Relaxed point defects in MoSSe (Pmma)

Each is one defect in a periodic cell, named by the atoms that it adds and removes. Nearby atoms may have rearranged, and its site needn't be the most stable one. Unless it was free, the lattice is the bulk crystal's, which may come from another functional.

One Mo vacancy (Mo23S24Se24, charge -4), relaxed in r2SCAN+rVV10:
71
Lattice="0 0 11.2061 0 -9.7167 5.603 12.8131 0 0" pbc="T T T"
Mo 9.609 -1.628 0.938
Se 1.77 -1.474 1.001
S 8.068 -0.002 1.841
S 11.156 -0.006 1.841
Mo 3.241 -3.244 1.894
S 1.633 -6.404 3.726
S 4.746 -6.429 3.747
S 1.676 -3.171 3.719
Mo 9.616 -3.24 3.672
Mo 9.613 -0.003 3.681
S 4.747 -3.18 3.751
S 4.709 -0.017 3.833
Mo 3.17 -8.007 4.63
Se 7.932 -4.862 4.646
Se 11.296 -4.862 4.647
Mo 3.197 -4.81 4.633
Se 7.927 -1.621 4.643
Se 11.3 -1.618 4.643
Mo 3.202 -1.59 4.722
Mo 9.616 -8.098 6.541
Se 1.446 -8.019 6.482
Se 4.87 -4.867 6.534
Mo 9.612 -4.872 6.548
Se 1.518 -4.835 6.53
Mo 9.613 -1.623 6.542
Se 4.689 -8.197 6.554
Se 1.526 -1.622 6.609
Se 4.882 -1.617 6.607
S 8.059 -6.489 7.44
S 11.165 -6.486 7.445
S 8.071 -3.246 7.445
S 11.154 -3.244 7.448
S 8.068 -0.007 7.448
S 11.157 -0.007 7.448
Mo 3.17 -6.47 7.473
Mo 3.207 -3.256 7.532
S 4.722 -6.557 9.32
S 1.666 -6.538 9.343
Mo 9.609 -6.486 9.276
S 4.768 -3.305 9.336
Mo 9.61 -3.236 9.288
Mo 9.615 -0.009 9.287
S 1.662 -3.289 9.352
S 1.678 -0.015 9.425
S 1.643 -9.715 9.47
Se 7.924 -8.105 10.248
Se 11.299 -8.102 10.247
Mo 3.212 -4.905 10.234
Se 11.294 -4.863 10.248
Mo 3.232 -1.702 10.238
Mo 3.192 -8.141 10.329
Se 7.929 -4.861 10.25
Se 7.917 -1.622 10.255
Se 11.305 -1.626 10.26
Mo 9.612 -8.105 12.144
Se 4.886 -4.875 12.135
Se 1.543 -4.842 12.137
Se 4.989 -1.694 12.091
Se 1.518 -8.099 12.213
Se 4.875 -8.098 12.209
Mo 9.613 -4.855 12.152
S 11.155 -6.483 13.048
S 8.061 -3.24 13.048
S 11.167 -3.237 13.042
Mo 3.198 -6.457 13.126
S 8.073 -6.484 13.05
Mo 3.199 -9.715 13.177
Mo 9.616 -6.486 14.89
S 4.722 -9.697 15.024
Se 7.922 -8.101 15.857
Se 11.305 -8.103 15.856

One Mo vacancy (Mo23S24Se24, charge -3, atomic moments summing to 0.8 μB), relaxed in r2SCAN+rVV10:
71
Lattice="0 0 11.2061 0 -9.7167 5.603 12.8131 0 0" pbc="T T T"
Se 4.978 -1.623 0.937
Se 1.718 -1.441 1.03
S 8.066 -0.002 1.834
S 11.153 -0.005 1.834
Mo 3.238 -3.213 1.924
S 1.64 -6.426 3.742
S 1.667 -3.204 3.737
Mo 9.613 -3.242 3.666
Mo 9.61 -0.003 3.672
S 4.743 -6.448 3.76
S 4.757 -3.215 3.763
S 1.661 -0.002 3.859
S 4.73 -0.024 3.852
Se 7.931 -4.863 4.638
Se 11.291 -4.863 4.638
Se 7.928 -1.621 4.635
Se 11.294 -1.621 4.635
Mo 3.2 -4.826 4.656
Mo 3.211 -1.636 4.706
Mo 9.612 -8.1 6.533
Se 1.457 -8.029 6.496
Mo 9.61 -4.869 6.538
Se 1.521 -4.824 6.548
Mo 9.611 -1.624 6.534
Se 4.731 -8.186 6.559
Se 4.877 -4.851 6.551
Se 1.531 -1.625 6.597
Se 4.882 -1.622 6.605
Mo 3.181 -6.483 7.425
S 8.059 -6.488 7.433
S 11.159 -6.486 7.437
S 8.068 -3.246 7.437
S 11.152 -3.243 7.44
S 8.067 -0.007 7.439
S 11.153 -0.007 7.439
Mo 3.207 -3.242 7.555
S 1.692 -6.566 9.331
S 4.709 -6.576 9.317
Mo 9.608 -6.485 9.27
Mo 9.608 -3.237 9.278
Mo 9.611 -0.007 9.277
S 1.667 -3.269 9.38
S 4.761 -3.277 9.371
S 1.659 -0.021 9.398
Se 7.925 -8.104 10.24
Se 11.294 -8.102 10.239
Mo 3.213 -4.895 10.245
Se 7.929 -4.862 10.241
Se 11.288 -4.863 10.239
Se 7.918 -1.622 10.247
Se 11.299 -1.625 10.25
Mo 3.224 -1.652 10.265
Mo 3.2 -8.194 10.352
Mo 9.61 -8.104 12.136
Mo 9.61 -4.857 12.142
Se 1.548 -4.823 12.148
Se 4.884 -4.847 12.145
Mo 9.607 -1.625 12.137
Se 1.521 -8.085 12.224
Se 4.883 -8.088 12.224
S 8.07 -6.484 13.041
S 11.152 -6.482 13.04
S 8.061 -3.24 13.04
S 11.161 -3.238 13.035
Mo 3.202 -6.445 13.134
Mo 3.201 -9.712 13.169
Mo 9.612 -6.485 14.88
S 4.734 -9.708 15.003
Mo 3.173 -8.059 15.823
Se 7.924 -8.101 15.848
Se 11.297 -8.103 15.846

One interstitial S atom (Mo24S25Se24, charge -2), relaxed in r2SCAN+rVV10:
73
Lattice="0 0 11.2061 0 -9.7167 5.603 12.8131 0 0" pbc="T T T"
Se 4.988 -1.642 0.946
Se 1.637 -1.606 0.962
S 7.921 -0.012 1.845
S 10.992 -0.006 1.84
Mo 3.301 -3.242 1.926
Mo 3.347 -0.005 1.923
S 4.873 -6.454 3.733
Mo 9.51 -3.236 3.677
S 1.778 -6.498 3.762
S 4.86 -3.257 3.75
S 1.766 -3.237 3.767
S 1.831 -0.015 3.761
S 4.893 -0.015 3.76
Se 7.824 -4.849 4.633
Se 11.178 -1.598 4.641
Se 11.17 -8.097 4.672
Mo 3.306 -4.867 4.655
Se 11.184 -4.853 4.657
Mo 3.352 -1.641 4.668
Se 7.827 -1.634 4.655
Se 1.668 -8.11 6.534
Se 5.015 -8.101 6.549
Mo 9.463 -4.843 6.538
Se 1.628 -1.63 6.548
Mo 9.458 -8.098 6.553
Se 1.632 -4.884 6.564
Se 4.982 -4.851 6.552
Se 4.989 -1.635 6.575
Mo 9.505 -1.616 6.55
S 7.921 -6.468 7.446
S 10.983 -6.469 7.445
S 11.047 -3.246 7.44
Mo 3.336 -6.487 7.528
Mo 3.3 -3.248 7.53
S 7.953 -3.227 7.456
Mo 3.305 -0.013 7.518
S 7.938 -0.03 7.473
S 12.811 -8.12 8.407
Mo 9.472 -9.714 9.282
Mo 9.467 -6.478 9.284
Mo 9.51 -3.243 9.28
S 4.871 -0.028 9.336
Mo 9.505 -0.008 9.291
S 1.817 -6.478 9.367
S 4.887 -6.471 9.361
S 1.764 -3.248 9.369
S 4.859 -3.23 9.352
Se 11.174 -4.877 10.246
Se 7.824 -1.628 10.237
Mo 3.353 -8.103 10.256
Se 7.796 -8.098 10.26
Se 11.143 -8.092 10.276
Mo 3.349 -4.848 10.267
Se 7.824 -4.843 10.259
Mo 3.309 -1.619 10.257
Se 11.182 -1.623 10.263
Se 1.641 -8.104 12.137
Mo 9.458 -1.635 12.145
Se 4.988 -8.102 12.18
Mo 9.422 -8.098 12.191
Se 1.628 -4.86 12.15
Se 4.986 -4.856 12.173
Mo 9.502 -4.864 12.156
S 11.033 -9.701 13.047
S 11.033 -6.497 13.045
S 11.045 -3.234 13.043
Mo 3.306 -6.475 13.121
S 7.939 -6.455 13.077
S 7.95 -3.254 13.061
Mo 9.506 -6.471 14.895
S 1.778 -9.703 14.97
Mo 3.388 -8.1 15.825
Se 7.823 -8.098 15.836

One interstitial S atom (Mo24S25Se24, charge -1, atomic moments summing to 0.8 μB), relaxed in r2SCAN+rVV10:
73
Lattice="0 0 11.2061 0 -9.7167 5.603 12.8131 0 0" pbc="T T T"
Se 1.629 -1.607 1.008
Se 4.981 -1.63 0.988
S 7.92 -0.024 1.797
S 10.972 -0.043 1.768
Mo 3.301 -3.237 1.967
Mo 3.333 -0.01 1.981
Mo 9.509 -3.246 3.636
Mo 9.477 -0.021 3.622
S 1.752 -6.48 3.796
S 4.846 -6.47 3.786
S 4.854 -3.26 3.794
S 1.765 -3.233 3.81
S 1.837 -0.024 3.832
S 4.889 -0.013 3.807
Se 7.821 -4.862 4.584
Se 11.184 -4.857 4.616
Se 7.829 -1.639 4.617
Se 11.183 -1.615 4.596
Mo 3.328 -8.092 4.674
Mo 3.297 -4.866 4.7
Mo 3.351 -1.64 4.718
Mo 9.457 -8.106 6.501
Mo 9.46 -4.844 6.488
Mo 9.514 -1.618 6.507
Se 1.649 -8.094 6.633
Se 4.982 -8.096 6.591
Se 1.628 -4.869 6.611
Se 4.982 -4.845 6.59
Se 1.627 -1.627 6.59
Se 4.99 -1.622 6.622
S 7.921 -6.472 7.399
S 10.974 -6.46 7.374
S 11.045 -3.252 7.397
S 7.957 -3.224 7.412
S 7.965 -0.014 7.42
S 11.059 -0.004 7.411
Mo 3.334 -6.463 7.585
Mo 3.302 -3.238 7.57
Mo 3.295 -0.002 7.56
S -0.001 -8.098 8.404
Mo 9.477 -6.474 9.225
Mo 9.51 -3.247 9.239
Mo 9.515 -0.01 9.248
S 4.891 -6.46 9.41
S 1.839 -6.441 9.438
S 1.767 -3.241 9.411
S 4.858 -3.209 9.396
S 4.844 0 9.39
Se 7.829 -8.104 10.218
Se 11.162 -8.106 10.177
Se 7.83 -4.853 10.219
Se 11.182 -4.877 10.198
Se 7.821 -1.629 10.185
Se 11.182 -1.633 10.222
Mo 3.354 -8.094 10.309
Mo 3.357 -4.83 10.321
Mo 3.297 -1.607 10.302
Mo 9.483 -8.109 12.135
Mo 9.513 -4.877 12.11
Mo 9.454 -1.654 12.092
Se 1.632 -8.097 12.175
Se 4.986 -8.097 12.226
Se 1.628 -4.851 12.191
Se 4.99 -4.855 12.228
S 7.968 -6.485 13.022
S 11.057 -6.494 13.012
S 7.953 -3.275 13.017
S 11.044 -3.243 13.001
Mo 3.296 -6.474 13.164
Mo 9.516 -6.482 14.852
S 1.753 -9.706 15.003
Se 7.825 -8.104 15.789
Se 11.179 -8.104 15.84

One interstitial Se atom (Mo24S24Se25, charge -2), relaxed in r2SCAN+rVV10:
73
Lattice="0 0 11.2061 0 -9.7167 5.603 12.8131 0 0" pbc="T T T"
Mo 9.429 -1.643 0.949
Se 1.664 -1.598 0.954
Mo 3.322 -3.24 1.916
Mo 3.392 -0.009 1.908
S 7.885 -0.019 1.854
S 10.944 -0.013 1.854
S 1.802 -6.498 3.746
S 4.883 -3.26 3.737
Mo 9.49 -3.236 3.688
S 1.878 -0.016 3.745
Mo 9.428 -0.003 3.694
S 1.787 -3.238 3.757
S 4.93 -0.021 3.752
Mo 3.329 -4.868 4.643
Se 7.804 -4.848 4.642
Se 11.153 -1.591 4.649
Se 11.146 -8.098 4.695
Se 11.165 -4.851 4.671
Mo 3.38 -1.646 4.657
Se 7.8 -1.643 4.67
Se 1.737 -8.11 6.491
Se 5.05 -8.099 6.528
Se 5.009 -4.841 6.537
Mo 9.436 -4.839 6.55
Se 1.647 -1.632 6.534
Mo 9.419 -8.098 6.566
Se 1.658 -4.891 6.556
Se 5.009 -1.636 6.565
Mo 9.482 -1.616 6.562
S 11.026 -3.244 7.45
Mo 3.38 -6.481 7.513
S 7.885 -6.462 7.455
S 10.938 -6.469 7.462
Mo 3.321 -3.247 7.519
S 7.93 -3.226 7.468
Mo 3.325 -0.015 7.502
S 7.911 -0.038 7.492
Se 12.812 -8.116 8.407
Mo 9.422 -6.475 9.298
S 4.883 -3.225 9.339
Mo 9.49 -3.244 9.29
S 4.898 -0.033 9.316
Mo 9.484 -0.012 9.306
S 1.862 -6.473 9.352
S 4.923 -6.463 9.351
S 1.786 -3.245 9.359
Mo 3.393 -8.102 10.243
Mo 3.332 -1.617 10.245
Se 7.803 -1.631 10.246
Se 7.76 -8.098 10.281
Se 11.074 -8.091 10.319
Se 11.148 -4.885 10.255
Mo 3.378 -4.84 10.256
Se 7.797 -4.835 10.274
Se 11.162 -1.627 10.278
Se 1.665 -8.103 12.113
Se 1.648 -4.857 12.136
Se 5.015 -1.649 12.138
Se 5.01 -8.101 12.174
Mo 9.387 -8.1 12.22
Se 5.006 -4.854 12.165
Mo 9.478 -4.867 12.168
S 11.009 -9.703 13.064
Mo 3.326 -6.472 13.106
S 7.912 -6.45 13.097
S 11.009 -6.498 13.062
S 7.926 -3.259 13.074
S 11.023 -3.238 13.053
Mo 9.486 -6.469 14.91
S 4.9 -6.446 14.92
S 1.802 -9.702 14.953
Mo 3.423 -8.099 15.796
Se 7.801 -8.099 15.841

One interstitial Se atom (Mo24S24Se25, charge -1, atomic moments summing to 0.8 μB), relaxed in r2SCAN+rVV10:
73
Lattice="0 0 11.2061 0 -9.7167 5.603 12.8131 0 0" pbc="T T T"
Se 1.655 -1.597 0.992
Se 5.008 -1.635 0.967
S 7.883 -0.033 1.813
S 10.927 -0.049 1.788
Mo 3.323 -3.234 1.95
Mo 3.376 -0.011 1.961
Mo 9.435 -0.028 3.642
Mo 9.487 -3.248 3.654
S 1.778 -6.478 3.773
S 4.877 -6.461 3.758
S 4.881 -3.26 3.773
S 1.788 -3.232 3.793
S 1.882 -0.023 3.811
S 4.926 -0.015 3.79
Se 7.799 -4.863 4.6
Se 11.163 -4.857 4.637
Se 7.802 -1.65 4.637
Se 11.156 -1.611 4.612
Mo 3.322 -4.865 4.68
Mo 3.381 -1.643 4.7
Mo 9.418 -8.109 6.52
Mo 9.429 -4.841 6.506
Mo 9.489 -1.619 6.527
Se 1.719 -8.091 6.577
Se 5.018 -8.094 6.564
Se 1.655 -4.873 6.595
Se 5.009 -4.834 6.569
Se 1.648 -1.627 6.57
Se 5.012 -1.622 6.606
S 7.884 -6.469 7.416
S 10.929 -6.461 7.395
S 11.023 -3.252 7.413
S 7.93 -3.224 7.434
S 7.934 -0.023 7.448
S 11.033 -0.006 7.434
Mo 3.317 -0.002 7.538
Mo 3.376 -6.456 7.564
Mo 3.324 -3.236 7.553
Se -0.001 -8.099 8.404
Mo 9.435 -6.473 9.246
Mo 9.488 -3.25 9.256
Mo 9.492 -0.015 9.27
S 4.928 -6.451 9.393
S 1.885 -6.435 9.418
S 1.791 -3.237 9.395
S 4.885 -3.203 9.375
S 4.874 -0.004 9.362
Se 7.793 -8.107 10.245
Se 11.092 -8.11 10.233
Se 11.156 -4.887 10.215
Se 7.803 -4.849 10.24
Se 7.798 -1.634 10.201
Se 11.16 -1.639 10.243
Mo 3.393 -8.091 10.289
Mo 3.388 -4.821 10.303
Mo 3.323 -1.603 10.282
Se 1.658 -8.094 12.148
Mo 9.488 -4.881 12.13
Mo 9.423 -1.663 12.109
Se 5.011 -8.094 12.212
Mo 9.444 -8.112 12.172
Se 5.013 -4.85 12.212
Se 1.651 -4.846 12.17
S 11.031 -6.498 13.035
S 7.926 -3.281 13.038
S 11.02 -3.247 13.017
Mo 3.319 -6.469 13.142
S 7.937 -6.481 13.051
Mo 9.494 -6.482 14.874
S 1.78 -9.703 14.98
Mo 3.367 -8.089 15.844
Se 7.8 -8.106 15.803
Se 11.153 -8.106 15.867

One interstitial Mo atom (Mo25S24Se24, charge +4), relaxed in r2SCAN+rVV10:
73
Lattice="0 0 11.2061 0 -9.7167 5.603 12.8131 0 0" pbc="T T T"
Se 4.79 -1.581 0.968
Mo 3.145 -3.24 1.914
S 8.139 -0.024 1.877
S 4.724 -6.478 3.742
S 4.705 -3.239 3.738
Mo 9.666 -3.244 3.69
S 4.673 -0.014 3.728
S 1.606 -3.268 3.75
Mo 3.172 -4.859 4.649
Se 8.027 -1.579 4.636
Se 11.32 -4.87 4.659
Se 7.964 -4.831 4.682
Mo 3.14 -1.651 4.654
Se 11.358 -1.655 4.673
Se 4.806 -8.11 6.545
Mo 9.598 -8.093 6.523
Se 1.461 -8 6.455
Se 4.858 -4.854 6.549
Se 1.488 -4.835 6.544
Se 4.851 -1.625 6.529
Mo 9.658 -4.858 6.561
Se 1.49 -1.632 6.575
Mo 9.668 -1.622 6.557
S 11.173 -9.7 7.339
S 8.112 -3.238 7.441
Mo 3.067 -9.686 7.521
Mo 3.175 -6.457 7.502
S 8.1 -6.47 7.472
S 11.21 -6.54 7.459
Mo 3.174 -3.235 7.522
S 11.196 -3.244 7.463
Mo 3.178 0 7.506
S 8.099 -0.009 7.456
S 11.191 -0.011 7.495
Mo 12.782 -8.418 8.415
Mo 9.755 -9.686 9.288
S 1.598 -6.536 9.328
S 4.711 -6.463 9.344
Mo 9.656 -6.466 9.307
S 1.614 -3.235 9.344
Mo 9.641 -3.246 9.288
S 1.625 -0.001 9.318
Mo 9.63 -0.006 9.302
S 4.699 -3.231 9.369
S 4.711 -0.004 9.351
S 1.621 -9.694 9.461
Mo 3.146 -4.85 10.244
Se 11.322 -1.636 10.23
Mo 3.203 -8.086 10.283
Se 8.015 -8.111 10.26
Se 7.963 -4.868 10.256
Se 11.326 -4.836 10.272
Mo 3.144 -1.615 10.254
Se 7.957 -1.634 10.273
Se 11.37 -8.01 10.391
Se 1.487 -4.865 12.146
Se 4.839 -4.835 12.13
Mo 9.672 -1.664 12.145
Se 1.459 -1.648 12.135
Se 1.51 -8.087 12.165
Se 4.881 -8.098 12.163
Mo 9.652 -8.098 12.209
Mo 9.642 -4.87 12.165
Mo 3.186 -6.469 13.103
S 8.083 -6.485 13.066
S 11.172 -6.463 13.112
S 11.205 -3.276 13.058
S 8.108 -3.247 13.068
S 1.64 -6.457 14.914
Mo 9.616 -6.474 14.914
Mo 3.162 -8.09 15.811
Se 11.296 -8.087 15.848
Se 7.921 -8.102 15.85

One interstitial Mo atom (Mo25S24Se24, charge +2, atomic moments summing to 3.7 μB), relaxed in r2SCAN+rVV10:
73
Lattice="0 0 11.2061 0 -9.7167 5.603 12.8131 0 0" pbc="T T T"
Mo 9.597 -1.668 1.013
S 8.043 -3.263 1.917
S 11.134 -3.285 1.915
Mo 3.22 -3.212 1.852
S 8.051 -0.04 1.921
S 11.126 -0.023 1.938
S 1.674 -3.236 3.687
S 4.765 -3.213 3.688
Mo 9.574 -6.496 3.77
Mo 9.593 -3.263 3.75
Mo 9.569 -0.031 3.782
Mo 3.228 -4.84 4.582
Mo 3.208 -1.622 4.593
Se 7.899 -8.124 4.726
Se 11.25 -8.124 4.711
Se 7.914 -4.869 4.733
Se 11.27 -4.877 4.707
Se 7.908 -1.652 4.722
Se 11.263 -1.646 4.728
Se 1.589 -8.073 6.372
Se 4.923 -8.075 6.469
Se 1.548 -4.838 6.478
Se 4.903 -4.832 6.484
Se 1.541 -1.607 6.499
Se 4.897 -1.615 6.473
Mo 9.57 -8.129 6.612
Mo 9.602 -4.863 6.613
Mo 9.583 -1.644 6.624
Mo 3.244 -9.697 7.421
Mo 3.242 -6.453 7.425
S 8.054 -6.493 7.522
S 11.112 -6.516 7.542
S 8.046 -3.271 7.518
Mo 3.218 -3.221 7.456
S 11.137 -3.248 7.52
S 8.012 -0.051 7.546
S 11.106 -0.021 7.541
Mo 12.811 -8.106 8.405
S 1.7 -9.685 9.268
S 4.757 -9.708 9.287
S 1.684 -6.461 9.267
S 4.76 -6.443 9.285
S 1.676 -3.199 9.291
S 4.768 -3.221 9.29
S 4.801 -0.002 9.26
Mo 9.566 -6.503 9.388
Mo 9.591 -3.272 9.354
Mo 9.574 -0.036 9.37
Mo 3.241 -8.071 10.197
Mo 3.214 -4.817 10.193
Mo 3.233 -1.595 10.184
Se 7.888 -8.125 10.341
Se 7.903 -4.88 10.324
Se 11.259 -4.885 10.336
Se 7.913 -1.661 10.333
Se 11.265 -1.655 10.314
Se 11.222 -8.124 10.438
Se 1.561 -8.076 12.098
Se 4.912 -8.076 12.084
Se 1.546 -4.83 12.098
Se 4.898 -4.823 12.079
Se 1.552 -1.598 12.077
Se 4.908 -1.604 12.088
Mo 9.578 -4.889 12.229
Mo 9.524 -8.123 12.282
Mo 3.237 -9.705 13.04
Mo 3.237 -6.449 13.042
S 11.105 -6.508 13.146
S 8.01 -6.482 13.153
S 1.705 -9.693 14.869
S 1.705 -6.463 14.872
S 4.799 -6.433 14.866
Mo 3.287 -8.077 15.734

One interstitial Mo atom (Mo25S24Se24, charge +3, atomic moments summing to 2.8 μB), relaxed in r2SCAN+rVV10:
73
Lattice="0 0 11.2061 0 -9.7167 5.603 12.8131 0 0" pbc="T T T"
Mo 9.619 -1.664 1
S 8.061 -3.261 1.903
S 11.149 -3.283 1.904
Mo 3.207 -3.221 1.864
S 8.061 -0.041 1.903
S 11.138 -0.004 1.929
Mo 9.606 -3.258 3.739
S 1.663 -3.244 3.698
S 4.751 -3.223 3.701
S 4.752 0 3.701
Mo 9.598 -6.494 3.758
Mo 9.573 -0.034 3.763
Mo 3.213 -4.851 4.594
Mo 3.195 -1.627 4.605
Se 7.916 -8.119 4.71
Se 11.272 -8.118 4.707
Se 7.929 -4.869 4.718
Se 11.285 -4.869 4.699
Se 7.914 -1.651 4.713
Se 11.274 -1.643 4.716
Se 1.584 -8.081 6.427
Se 4.901 -8.081 6.474
Se 1.537 -4.841 6.49
Se 4.896 -4.833 6.494
Se 1.525 -1.615 6.508
Se 4.882 -1.615 6.488
Mo 9.58 -8.12 6.601
Mo 9.616 -4.858 6.601
Mo 9.598 -1.634 6.613
Mo 3.24 -9.712 7.441
Mo 3.237 -6.45 7.443
S 8.058 -6.484 7.505
S 11.127 -6.511 7.529
S 8.06 -3.261 7.506
Mo 3.205 -3.226 7.467
S 11.148 -3.24 7.508
S 8.042 -0.028 7.531
S 11.137 -0.025 7.536
Mo 0 -8.105 8.406
S 1.686 -9.689 9.28
S 1.672 -6.478 9.277
S 4.75 -6.443 9.303
Mo 9.604 -3.263 9.343
S 1.661 -3.201 9.303
S 4.75 -3.223 9.304
Mo 9.57 -6.488 9.367
Mo 9.6 -0.027 9.36
Mo 3.231 -8.08 10.209
Mo 3.192 -4.82 10.207
Mo 3.214 -1.596 10.197
Se 7.909 -8.12 10.336
Se 7.912 -4.87 10.316
Se 11.27 -4.878 10.32
Se 11.285 -1.652 10.301
Se 7.931 -1.65 10.323
Se 11.225 -8.118 10.381
Se 1.539 -8.082 12.102
Se 4.895 -8.081 12.099
Se 1.526 -4.832 12.111
Se 4.88 -4.834 12.09
Se 1.541 -1.607 12.092
Se 4.899 -1.614 12.096
Mo 9.597 -4.888 12.215
Mo 9.581 -8.121 12.262
Mo 3.213 -9.707 13.052
Mo 3.211 -6.457 13.052
S 8.042 -6.496 13.134
S 11.134 -6.498 13.139
S 1.676 -9.703 14.877
S 4.769 -9.705 14.881
S 1.674 -6.459 14.877
S 4.768 -6.456 14.881
Mo 3.23 -8.08 15.754

One interstitial Mo atom (Mo25S24Se24, charge +1, atomic moments summing to 2.8 μB), relaxed in r2SCAN+rVV10:
73
Lattice="0 0 11.2061 0 -9.7167 5.603 12.8131 0 0" pbc="T T T"
Mo 9.601 -1.661 1.015
S 8.049 -3.26 1.912
S 11.143 -3.275 1.911
Mo 3.213 -3.214 1.859
S 8.036 -0.043 1.918
Mo 9.597 -3.258 3.744
S 1.667 -3.231 3.692
S 4.763 -3.219 3.689
S 4.772 -0.001 3.688
Mo 9.568 -6.495 3.759
Mo 9.563 -0.025 3.78
Mo 3.223 -4.837 4.591
Mo 3.212 -1.625 4.59
Se 7.872 -8.121 4.686
Se 11.238 -8.12 4.71
Se 7.917 -4.863 4.728
Se 11.269 -4.88 4.707
Se 7.909 -1.655 4.718
Se 11.269 -1.635 4.714
Se 1.576 -8.064 6.378
Se 4.926 -8.077 6.475
Se 1.543 -4.842 6.492
Se 4.901 -4.828 6.489
Se 1.545 -1.604 6.499
Se 4.898 -1.619 6.481
Mo 9.52 -8.12 6.578
Mo 9.604 -4.865 6.615
Mo 9.589 -1.646 6.613
Mo 3.242 -9.691 7.431
Mo 3.243 -6.457 7.429
S 11.102 -9.682 7.523
S 11.103 -6.564 7.523
S 8.037 -6.48 7.519
S 8.052 -3.267 7.514
S 11.143 -3.253 7.513
Mo 3.216 -3.222 7.465
S 8.015 -0.055 7.531
S 11.105 -0.014 7.532
Mo 0.007 -8.179 8.401
S 1.717 -9.644 9.297
S 1.699 -6.515 9.283
S 4.773 -6.441 9.286
Mo 9.596 -3.267 9.347
S 1.669 -3.209 9.297
S 4.761 -3.224 9.299
S 4.799 -0.015 9.274
Mo 9.564 -6.504 9.378
Mo 9.57 -0.029 9.36
Mo 3.288 -8.075 10.232
Mo 3.209 -4.827 10.191
Mo 3.224 -1.601 10.195
Se 7.883 -8.119 10.336
Se 7.909 -4.873 10.319
Se 11.265 -4.889 10.32
Se 7.917 -1.66 10.33
Se 11.265 -1.645 10.312
Se 11.229 -8.116 10.421
Se 1.571 -8.078 12.102
Se 4.938 -8.077 12.122
Se 1.546 -4.839 12.101
Se 4.893 -4.821 12.08
Se 1.543 -1.592 12.092
Se 4.899 -1.604 12.097
Mo 9.586 -4.882 12.22
Mo 9.518 -8.117 12.272
Mo 3.243 -9.703 13.051
Mo 3.242 -6.452 13.053
S 8.012 -6.47 13.138
S 11.107 -6.507 13.138
S 1.705 -9.692 14.877
S 1.707 -6.467 14.879
S 4.798 -6.427 14.88
Mo 3.295 -8.081 15.741

Se in place of one Mo atom (Mo23S24Se25, charge -2), loosely relaxed in r2SCAN+rVV10:
72
Lattice="0 0 11.2061 0 -9.7167 5.603 12.8131 0 0" pbc="T T T"
Se 3.205 -0.072 1.324
S 8.066 -0.004 1.821
S 11.154 -0.002 1.823
Mo 3.205 -3.333 1.934
Mo 9.607 -3.241 3.662
Mo 9.609 -0.002 3.66
S 1.658 -6.444 3.777
S 4.749 -6.443 3.779
S 1.677 -3.203 3.775
S 4.731 -3.202 3.777
Se 7.929 -4.862 4.628
Se 11.289 -4.859 4.625
Se 7.926 -1.618 4.624
Se 11.292 -1.618 4.621
Mo 3.203 -8.037 4.663
Mo 3.204 -4.828 4.685
Mo 3.202 -1.605 4.723
Mo 9.61 -8.101 6.524
Mo 9.612 -4.864 6.523
Mo 9.61 -1.622 6.52
Se 1.485 -7.963 6.561
Se 4.923 -7.962 6.559
Se 1.501 -4.81 6.56
Se 4.905 -4.808 6.563
Se 1.519 -1.597 6.597
Se 4.887 -1.595 6.596
S 8.068 -6.483 7.427
S 11.155 -6.482 7.426
S 8.069 -3.244 7.424
S 11.152 -3.241 7.424
S 8.067 -0.002 7.422
S 11.152 -0.004 7.422
Mo 3.202 -6.364 7.547
Mo 3.203 -3.22 7.532
Mo 9.613 -6.481 9.263
Mo 9.61 -3.241 9.262
Mo 9.61 -0.003 9.259
S 1.671 -6.49 9.389
S 4.734 -6.49 9.389
S 1.661 -3.261 9.358
S 4.745 -3.26 9.359
S 1.652 -9.704 9.457
S 4.753 -9.703 9.455
Se 7.926 -8.1 10.225
Se 11.295 -8.101 10.227
Se 7.93 -4.861 10.228
Se 11.292 -4.858 10.231
Se 7.933 -1.62 10.227
Se 11.289 -1.619 10.227
Mo 3.203 -8.087 10.332
Mo 3.203 -4.875 10.282
Mo 3.203 -1.674 10.27
Mo 9.61 -8.101 12.122
Mo 9.609 -4.86 12.129
Se 1.422 -1.793 12.124
Se 4.984 -1.79 12.128
Mo 9.61 -1.622 12.126
Se 1.526 -8.1 12.21
Se 4.88 -8.1 12.21
Se 1.507 -4.899 12.166
Se 4.901 -4.899 12.165
S 8.069 -6.482 13.028
S 11.151 -6.481 13.028
S 8.067 -3.242 13.03
S 11.152 -3.241 13.032
Mo 3.203 -9.708 13.172
Mo 3.204 -6.471 13.152
Mo 9.611 -6.48 14.866
S 1.663 -9.712 15.017
S 4.743 -9.71 15.016
Se 7.932 -8.101 15.83
Se 11.289 -8.101 15.831
